Relaxed structures: I4/mmm In(101) on Pm-3m LaZn(111)

7 cells of In(101) on 3 of LaZn(111), with [1-5-1] along [1-21]; the film is strained by +4.6% and +4.0% in the plane and −7.2% along its normal. The learned potential PET-MAD placed the film on the substrate, for up to three pairs of terminations. DFT then relaxed up to 6 Å on each side of the interface, with the rest of the substrate held and the rest of the film rigid, and the same atoms of each slab alone.

The interface (In35La18Zn18), relaxed in r2SCAN+rVV10:
71
Lattice="0 9.1523 0 -7.9261 -4.5761 0 0 0 38.4" pbc="T T F"
Zn -5.291 3.044 7.516
Zn -0.006 3.044 7.516
Zn -2.648 7.62 7.516
La -2.648 1.517 8.069
La -5.29 6.093 8.069
La -0.006 6.093 8.069
Zn -5.291 -0.008 9.111
Zn -2.649 4.568 9.111
Zn -0.007 9.145 9.111
La -2.648 -1.528 10.418
La -5.29 3.049 10.418
La -0.006 3.049 10.418
Zn -5.285 -3.049 11.332
Zn -2.643 1.527 11.332
Zn 0 6.103 11.332
La -5.284 0 12.452
La 0 0 12.452
La -2.642 4.576 12.452
Zn -2.642 -1.525 13.531
Zn -5.284 3.051 13.531
Zn 0 3.051 13.531
La -0.023 6.111 14.534
La -5.288 -3.039 14.555
La -2.657 1.555 14.554
Zn -5.286 0.016 15.647
Zn -7.922 -4.569 15.664
Zn -2.646 4.598 15.795
La -7.924 -1.523 16.673
La -2.633 -1.484 16.669
La -5.304 3.051 16.67
Zn -0.046 6.115 17.637
Zn -2.641 1.567 17.692
Zn -5.22 6.077 17.675
La -5.311 -0.025 18.916
La -7.874 -4.476 18.96
La -2.638 4.538 19.133
In -2.633 -1.481 20.231
In -5.302 3.044 20.399
In -7.893 -1.508 20.493
In -7.918 1.594 20.551
In -5.249 -3.022 20.72
In -2.689 1.468 20.757
In -5.568 0.091 22.29
In -7.653 -4.401 22.469
In -2.474 5.893 22.781
In -4.176 3.118 23.332
In -1.006 3.125 23.363
In -2.708 -0.114 23.521
In -5.287 -2.669 23.741
In -7.538 1.912 23.689
In -7.011 -3.261 26.063
In -4.747 -0.646 26.063
In -2.482 1.969 26.063
In -5.879 2.623 26.063
In -0.218 4.584 26.063
In -3.615 5.238 26.063
In -1.35 7.853 26.063
In -6.609 -1.299 28.534
In -0.948 0.662 28.534
In -4.345 1.316 28.534
In -7.742 1.97 28.534
In -2.08 3.931 28.534
In -5.477 4.585 28.534
In -3.212 7.199 28.534
In -5.086 -2.6 31.131
In -2.821 0.015 31.131
In -6.218 0.668 31.131
In -0.556 2.629 31.131
In -3.953 3.283 31.131
In -7.35 3.937 31.131
In -1.689 5.898 31.131

The strained slab of I4/mmm In(101) alone (In35), relaxed in r2SCAN+rVV10:
35
Lattice="0 9.1523 0 -7.9261 -4.5761 0 0 0 24" pbc="T T F"
In -3.308 -1.757 6.922
In -6.705 -1.104 6.922
In -1.043 0.858 6.922
In -4.44 1.511 6.922
In -7.837 2.165 6.922
In -2.176 4.126 6.922
In -5.572 4.78 6.922
In -5.131 -2.573 9.483
In -2.866 0.042 9.483
In -6.263 0.696 9.483
In -0.602 2.657 9.483
In -3.998 3.311 9.483
In -7.395 3.965 9.483
In -1.734 5.926 9.483
In -7.046 -3.251 11.998
In -4.782 -0.636 11.998
In -2.517 1.979 11.998
In -5.914 2.633 11.998
In -0.253 4.594 11.998
In -3.65 5.247 11.998
In -1.385 7.863 11.998
In -6.644 -1.289 14.47
In -0.983 0.672 14.47
In -4.38 1.326 14.47
In -7.777 1.98 14.47
In -2.115 3.941 14.47
In -5.512 4.594 14.47
In -3.248 7.209 14.47
In -5.12 -2.59 17.066
In -2.856 0.024 17.066
In -6.253 0.678 17.066
In -0.591 2.639 17.066
In -3.988 3.293 17.066
In -7.385 3.947 17.066
In -1.724 5.908 17.066

The interface (In35La18Zn18), relaxed in r2SCAN+rVV10:
71
Lattice="0 9.1523 0 -7.9261 -4.5761 0 0 0 38.4" pbc="T T F"
La -5.291 -0.012 7.454
La -2.649 4.564 7.454
La -0.007 9.14 7.454
Zn -5.29 3.041 8.347
Zn -0.006 3.041 8.347
Zn -2.648 7.617 8.347
La -2.644 1.522 9.463
La -5.286 6.099 9.463
La -0.002 6.099 9.463
Zn -5.287 -0.001 10.488
Zn -0.003 -0.001 10.488
Zn -2.645 4.576 10.488
La -2.649 -1.527 11.591
La -5.291 3.049 11.591
La -0.007 3.049 11.591
Zn -5.284 -3.051 12.64
Zn -2.642 1.525 12.64
Zn 0 6.101 12.64
La -5.284 0 13.719
La 0 0 13.719
La -2.642 4.576 13.719
Zn -7.826 -1.448 14.925
Zn -2.774 -1.456 15.005
Zn -5.27 2.92 14.958
La -5.333 5.929 15.798
La -0.137 6.187 15.844
La -2.475 1.647 15.853
Zn -5.248 -0.009 16.624
Zn -2.71 4.655 16.912
Zn 0 9.14 16.981
La -7.508 -1.288 18.319
La -5.216 2.568 18.328
La -3.069 -1.266 18.386
Zn -5.266 5.618 18.919
Zn -0.405 6.418 19.034
Zn -2.154 1.733 19.078
In -2.514 4.556 19.651
In -7.881 4.559 19.759
In -5.372 -1.825 21.04
In -6.759 1.004 21.046
In -3.695 0.828 21.129
In -5.098 3.992 21.343
In -0.577 2.778 21.506
In -2.068 7.195 21.537
In -0.977 0.341 23.154
In -0.987 5.109 23.436
In -3.16 2.624 23.478
In -4.325 5.911 23.519
In -5.39 -0.144 23.612
In -6.715 2.929 23.551
In -3.909 -1.391 25.953
In -7.306 -0.737 25.953
In -1.644 1.224 25.953
In -5.041 1.878 25.953
In -2.777 4.493 25.953
In -6.174 5.147 25.953
In -0.512 7.108 25.953
In -5.771 -2.043 28.424
In -3.507 0.571 28.424
In -6.904 1.225 28.424
In -1.242 3.186 28.424
In -4.639 3.84 28.424
In -2.375 6.455 28.424
In -0.11 9.07 28.424
In -7.645 -2.691 31.02
In -1.983 -0.73 31.02
In -5.38 -0.076 31.02
In -3.115 2.539 31.02
In -6.512 3.192 31.02
In -0.851 5.154 31.02
In -4.248 5.807 31.02
